Relaxed structures: Y2HfN3

In Y2HfN3, a fraction x of the Hf atoms was replaced by Zr. Every composition used one cell of 12 atoms with 2 of these sites, and the atoms and the lattice relaxed.

Y2HfN3 (C2/m), relaxed in r2SCAN (our DFT code):
{"group": "C2/m", "cell": {"a": 5.813, "b": 10.131, "c": 3.339, "beta": 125.05}, "sites": [["Hf", "2a", 0, 0, 0], ["N", "2d", 0, 0.5, 0.5], ["N", "4h", 0, 0.1522, 0.5], ["Y", "4g", 0, 0.3332, 0]]}

Y2HfN3 (C2/m), relaxed in PBEsol (our DFT code):
{"group": "C2/m", "cell": {"a": 5.77, "b": 10.058, "c": 3.316, "beta": 125.07}, "sites": [["Hf", "2a", 0, 0, 0], ["N", "2d", 0, 0.5, 0.5], ["N", "4h", 0, 0.1528, 0.5], ["Y", "4g", 0, 0.333, 0]]}

Y2HfN3 (started in C2/m), relaxed in SCAN+rVV10 (VASP):
{"group": "Immm", "cell": {"a": 3.323, "b": 4.739, "c": 10.093}, "sites": [["Hf", "2a", 0, 0, 0], ["N", "2d", 0, 0.5, 0], ["N", "4j", 0, 0.5, 0.3487], ["Y", "4i", 0, 0, 0.3331]]}

Y2HfN3 (C2/m), relaxed in r2SCAN+SOC (our DFT code):
{"group": "C2/m", "cell": {"a": 5.812, "b": 10.129, "c": 3.338, "beta": 125.05}, "sites": [["Hf", "2a", 0, 0, 0], ["N", "2d", 0, 0.5, 0.5], ["N", "4h", 0, 0.1521, 0.5], ["Y", "4g", 0, 0.3332, 0]]}

Y2HfN3 (C2/m), relaxed in HSEsol (our DFT code):
{"group": "C2/m", "cell": {"a": 5.759, "b": 10.04, "c": 3.31, "beta": 125.06}, "sites": [["Hf", "2a", 0, 0, 0], ["N", "2d", 0, 0.5, 0.5], ["N", "4h", 0, 0.1526, 0.5], ["Y", "4g", 0, 0.333, 0]]}

Y2HfN3 (C2/m), relaxed in HSE06 (our DFT code):
{"group": "C2/m", "cell": {"a": 5.798, "b": 10.104, "c": 3.332, "beta": 125.06}, "sites": [["Hf", "2a", 0, 0, 0], ["N", "2d", 0, 0.5, 0.5], ["N", "4h", 0, 0.1526, 0.5], ["Y", "4g", 0, 0.3332, 0]]}

Y4HfZrN6 (C2/m), relaxed in PBEsol (our DFT code):
{"group": "C2/m", "cell": {"a": 5.784, "b": 10.069, "c": 5.784, "beta": 109.8}, "sites": [["Hf", "2d", 0, 0.5, 0.5], ["N", "4i", 0.2471, 0.5, 0.2524], ["N", "8j", 0.2479, 0.346, 0.7482], ["Y", "4g", 0, 0.333, 0], ["Y", "4h", 0, 0.1668, 0.5], ["Zr", "2a", 0, 0, 0]]}

Y4HfZrN6 (C2/m), relaxed in SCAN+rVV10 (VASP):
{"group": "C2/m", "cell": {"a": 5.811, "b": 10.114, "c": 5.81, "beta": 109.84}, "sites": [["Hf", "2d", 0, 0.5, 0.5], ["N", "4i", 0.2457, 0.5, 0.2536], ["N", "8j", 0.2467, 0.3467, 0.747], ["Y", "4g", 0, 0.3331, 0], ["Y", "4h", 0, 0.1668, 0.5], ["Zr", "2a", 0, 0, 0]]}

Y4HfZrN6 (C2/m), relaxed in r2SCAN+SOC (our DFT code):
{"group": "C2/m", "cell": {"a": 5.828, "b": 10.142, "c": 5.829, "beta": 109.83}, "sites": [["Hf", "2d", 0, 0.5, 0.5], ["N", "4i", 0.2464, 0.5, 0.253], ["N", "8j", 0.2474, 0.3464, 0.7477], ["Y", "4g", 0, 0.3332, 0], ["Y", "4h", 0, 0.1666, 0.5], ["Zr", "2a", 0, 0, 0]]}

Y4HfZrN6 (C2/m), relaxed in HSEsol (our DFT code):
{"group": "C2/m", "cell": {"a": 5.771, "b": 10.048, "c": 5.772, "beta": 109.81}, "sites": [["Hf", "2d", 0, 0.5, 0.5], ["N", "4i", 0.2474, 0.5, 0.2522], ["N", "8j", 0.2482, 0.3463, 0.7484], ["Y", "4g", 0, 0.3331, 0], ["Y", "4h", 0, 0.1668, 0.5], ["Zr", "2a", 0, 0, 0]]}

Y4HfZrN6 (C2/m), relaxed in HSE06 (our DFT code):
{"group": "C2/m", "cell": {"a": 5.809, "b": 10.111, "c": 5.81, "beta": 109.82}, "sites": [["Hf", "2d", 0, 0.5, 0.5], ["N", "4i", 0.2473, 0.5, 0.2523], ["N", "8j", 0.2482, 0.3464, 0.7485], ["Y", "4g", 0, 0.3332, 0], ["Y", "4h", 0, 0.1666, 0.5], ["Zr", "2a", 0, 0, 0]]}

Y2ZrN3 (C2/m), relaxed in r2SCAN (our DFT code):
{"group": "C2/m", "cell": {"a": 5.843, "b": 10.159, "c": 3.361, "beta": 125.1}, "sites": [["N", "2d", 0, 0.5, 0.5], ["N", "4h", 0, 0.155, 0.5], ["Y", "4g", 0, 0.3334, 0], ["Zr", "2a", 0, 0, 0]]}

Y2ZrN3 (C2/m), relaxed in PBEsol (our DFT code):
{"group": "C2/m", "cell": {"a": 5.796, "b": 10.082, "c": 3.335, "beta": 125.12}, "sites": [["N", "2d", 0, 0.5, 0.5], ["N", "4h", 0, 0.1552, 0.5], ["Y", "4g", 0, 0.3332, 0], ["Zr", "2a", 0, 0, 0]]}

Y2ZrN3 (C2/m), relaxed in r2SCAN+SOC (our DFT code):
{"group": "C2/m", "cell": {"a": 5.843, "b": 10.158, "c": 3.361, "beta": 125.11}, "sites": [["N", "2d", 0, 0.5, 0.5], ["N", "4h", 0, 0.155, 0.5], ["Y", "4g", 0, 0.3334, 0], ["Zr", "2a", 0, 0, 0]]}

Y2ZrN3 (C2/m), relaxed in HSEsol (our DFT code):
{"group": "C2/m", "cell": {"a": 5.782, "b": 10.059, "c": 3.326, "beta": 125.1}, "sites": [["N", "2d", 0, 0.5, 0.5], ["N", "4h", 0, 0.1547, 0.5], ["Y", "4g", 0, 0.3332, 0], ["Zr", "2a", 0, 0, 0]]}

Y2ZrN3 (C2/m), relaxed in HSE06 (our DFT code):
{"group": "C2/m", "cell": {"a": 5.819, "b": 10.121, "c": 3.347, "beta": 125.1}, "sites": [["N", "2d", 0, 0.5, 0.5], ["N", "4h", 0, 0.1546, 0.5], ["Y", "4g", 0, 0.3334, 0], ["Zr", "2a", 0, 0, 0]]}
